Relaxed structures: MgS0.5625Se0.4375/ZnS0.5Te0.5 on ZnSe(001)

Each layer is strained to the substrate's lattice, and an alloy is one quasirandom cell.

A superlattice of the two layers (Mg24S29Se9Te10Zn24), relaxed in r2SCAN:
96
Lattice="7.9861 0 0 0 7.9861 0 0 0 35.1971" pbc="T T T"
Mg 0.026 0.01 0.622
Mg 7.978 3.978 0.633
Mg 3.964 0.146 0.792
Mg 4.007 3.831 0.807
S 1.953 3.95 2.146
S 1.949 0.033 2.163
Se 6.039 0.032 2.238
S 6.039 3.95 2.188
Mg 1.94 5.979 3.544
Mg 1.96 1.997 3.644
Mg 6.049 5.911 3.663
Mg 6.017 2.064 3.763
S 3.951 2.003 5.107
S 0.042 5.973 5.109
Se 3.955 5.973 5.116
S 0.038 2.005 5.16
Mg 3.93 0.064 6.614
Mg 3.924 3.919 6.63
Mg 0.071 4.002 6.576
Mg 0.061 7.97 6.558
S 1.977 0.017 8.099
Se 6.007 0.016 8.101
S 1.979 3.97 8.104
Se 6.008 3.967 8.102
Mg 1.996 5.98 9.51
Mg 1.927 2.001 9.578
Mg 6.052 1.992 9.718
Mg 5.988 5.985 9.651
S 0.042 2.012 11.158
Se 3.946 2.014 11.158
Se 0.045 5.965 11.161
Se 3.947 5.964 11.16
Mg 0.093 0.063 12.631
Mg 0.017 3.921 12.711
Mg 3.902 7.982 12.7
Mg 3.975 3.989 12.78
Se 6.011 0.02 14.114
S 1.975 0.021 14.205
S 1.974 3.972 14.213
S 6.009 3.971 14.172
Mg 1.922 5.991 15.619
Mg 6.06 5.959 15.607
Mg 2.004 1.997 15.684
Mg 5.974 2.025 15.67
S 4.008 1.984 17.13
S 7.966 1.979 17.077
Se 4.007 6.019 17.108
S 7.967 6.011 17.124
Zn 7.872 3.965 18.348
Zn 7.964 0.032 18.441
Zn 4.131 3.95 18.439
Zn 3.991 0.062 18.536
S 6.018 0.034 19.793
S 1.952 0.054 19.802
S 6.033 3.96 19.813
Te 1.973 3.983 19.88
Zn 6.1 6.003 21.049
Zn 6.018 1.977 21.172
Zn 1.852 6.198 21.234
Zn 1.975 1.84 21.346
S 4.051 1.923 22.555
S 7.931 1.953 22.58
Te 4.036 6.042 22.636
S 7.916 6.064 22.565
Zn 7.963 4.018 23.795
Zn 7.846 0.02 23.967
Zn 4.005 3.786 23.956
Zn 4.177 0.188 24.145
Te 1.964 0.042 25.539
S 6.063 0.085 25.524
Te 1.942 3.92 25.519
Te 6.035 3.965 25.545
Zn 6.005 6.196 26.917
Zn 6.139 1.848 27.096
Zn 2.023 5.963 27.095
Zn 1.794 1.979 27.272
Te 4.024 1.95 28.646
Te 7.944 6.027 28.648
S 7.905 1.921 28.665
Te 4.068 6.049 28.667
Zn 7.801 3.811 30.038
Zn 7.97 0.138 30.23
Zn 4.21 3.986 30.225
Zn 3.974 0.022 30.399
Te 1.953 3.957 31.533
S 6.035 0.049 31.623
S 1.931 0.07 31.629
S 6.067 3.933 31.628
Zn 6.146 5.997 32.856
Zn 6.013 1.973 33.021
Zn 1.806 6.127 32.956
Zn 2.011 1.905 33.125
Te 4.005 5.989 34.345
S 4.03 1.982 34.386
S 7.976 1.983 34.384
S 7.947 6 34.383
